Relaxed structures from a DFT study of the Σ53 (6-41)[11-2] symmetric tilt grain boundary in CsCl-type RuAl

They can include metastable forms and reference structures, such as a clean host or a free molecule. Learned potentials proposed many of the starting structures, and made any amorphous part.

The cleaved cell (58 Al and 58 Ru atoms, net moment 5.5 μB), relaxed in r2SCAN:
116
Lattice="7.3069 0 0 -1.2178 8.8658 0 0 0 37.4601" pbc="T T F"
Al 1.08 0.462 6.88
Al 2.303 7.667 7.136
Ru 4.754 8.48 7.143
Ru -0.071 6.923 7.334
Al 4.878 5.976 7.568
Ru 2.444 5.26 7.731
Al 0.021 4.448 7.987
Ru 4.901 3.584 8.152
Al 2.431 2.798 8.392
Ru -0.026 1.953 8.463
Al 4.893 1.176 8.847
Ru 2.517 0.296 8.894
Ru 3.708 7.491 9.315
Al -1.119 8.294 9.261
Al 1.215 6.618 9.544
Ru 6.102 5.774 9.825
Al 3.678 4.945 9.973
Ru 1.238 4.121 10.215
Al 6.117 3.279 10.416
Ru 3.666 2.465 10.627
Al 1.239 1.61 10.738
Ru 6.116 0.783 11.032
Al 2.458 8.835 11.206
Ru 0.045 7.975 11.437
Al 4.911 7.146 11.612
Ru 2.454 6.325 11.763
Al 0.065 5.453 12.067
Ru 4.927 4.629 12.245
Al 2.505 3.817 12.465
Ru 0.085 2.929 12.657
Al 4.883 2.184 12.895
Ru 2.435 1.325 13.049
Al 0.009 0.457 13.272
Ru 3.683 8.533 13.434
Al 1.267 7.664 13.674
Al 3.68 6.061 13.885
Ru 6.137 6.783 13.881
Ru 1.37 5.124 14.347
Al 6.312 4.249 14.43
Ru 3.724 3.634 14.949
Al 1.241 2.676 15.032
Al 3.612 0.989 15.2
Ru 6.066 1.829 15.178
Ru 1.178 0.135 15.505
Al 4.892 8.072 15.615
Ru 2.576 7.12 15.928
Al 0.049 6.424 15.981
Ru 4.822 5.393 16.075
Ru 4.941 0.637 17.307
Al 0.065 1.578 17.338
Ru 2.493 2.298 17.304
Ru -0.014 4.213 17.346
Al 1.391 8.664 17.339
Al 4.903 3.206 17.54
Al 2.422 4.839 17.69
Ru 4.758 5.879 18.355
Al 0.049 6.576 18.661
Ru 2.656 7.256 18.815
Al 4.966 8.318 19.102
Ru 1.236 0.253 19.193
Al 3.67 1.13 19.432
Ru 6.12 1.97 19.496
Al 1.266 2.807 19.59
Ru 3.684 3.656 19.819
Al 6.136 4.446 20.054
Ru 1.285 5.242 20.293
Al 3.705 6.07 20.747
Ru 6.134 6.915 20.806
Al 1.261 7.763 21.014
Ru 3.673 8.623 21.229
Al 0.013 0.595 21.417
Ru 2.443 1.44 21.581
Al 4.878 2.281 21.762
Ru 0.036 3.117 21.932
Al 2.485 3.919 22.18
Ru 4.937 4.737 22.423
Al 0.05 5.59 22.616
Ru 2.45 6.425 22.859
Al 4.904 7.266 23.056
Ru 0.031 8.11 23.241
Al 3.674 0.085 23.447
Ru 6.119 0.924 23.633
Al 1.249 1.762 23.816
Ru 3.678 2.593 24.047
Al 6.123 3.418 24.251
Ru 1.243 4.258 24.476
Al 3.683 5.088 24.677
Ru 6.118 5.917 24.892
Al 1.238 6.771 25.097
Ru 3.684 7.586 25.292
Al 6.11 8.434 25.48
Ru 2.472 0.422 25.695
Al 4.92 1.234 25.843
Ru 0.056 2.087 26.064
Al 2.448 2.931 26.316
Ru 4.865 3.734 26.516
Al -0.008 4.588 26.753
Ru 2.434 5.412 26.939
Al 4.888 6.235 27.172
Ru 0.01 7.093 27.335
Al 2.457 7.907 27.521
Ru 4.868 8.772 27.723
Al 1.212 0.71 27.879
Ru 3.666 1.579 28.148
Al 6.132 2.392 28.178
Ru 1.215 3.193 28.702
Al 3.627 4.117 28.767
Ru 6.054 4.838 29.089
Al 1.194 5.748 29.151
Ru 3.646 6.624 29.401
Al 6.097 7.452 29.546
Ru 1.239 8.365 29.751
Al 4.946 0.21 29.974
Ru 0.056 1.255 30.095
Ru 2.727 1.906 30.367
Al 5.245 2.835 30.58
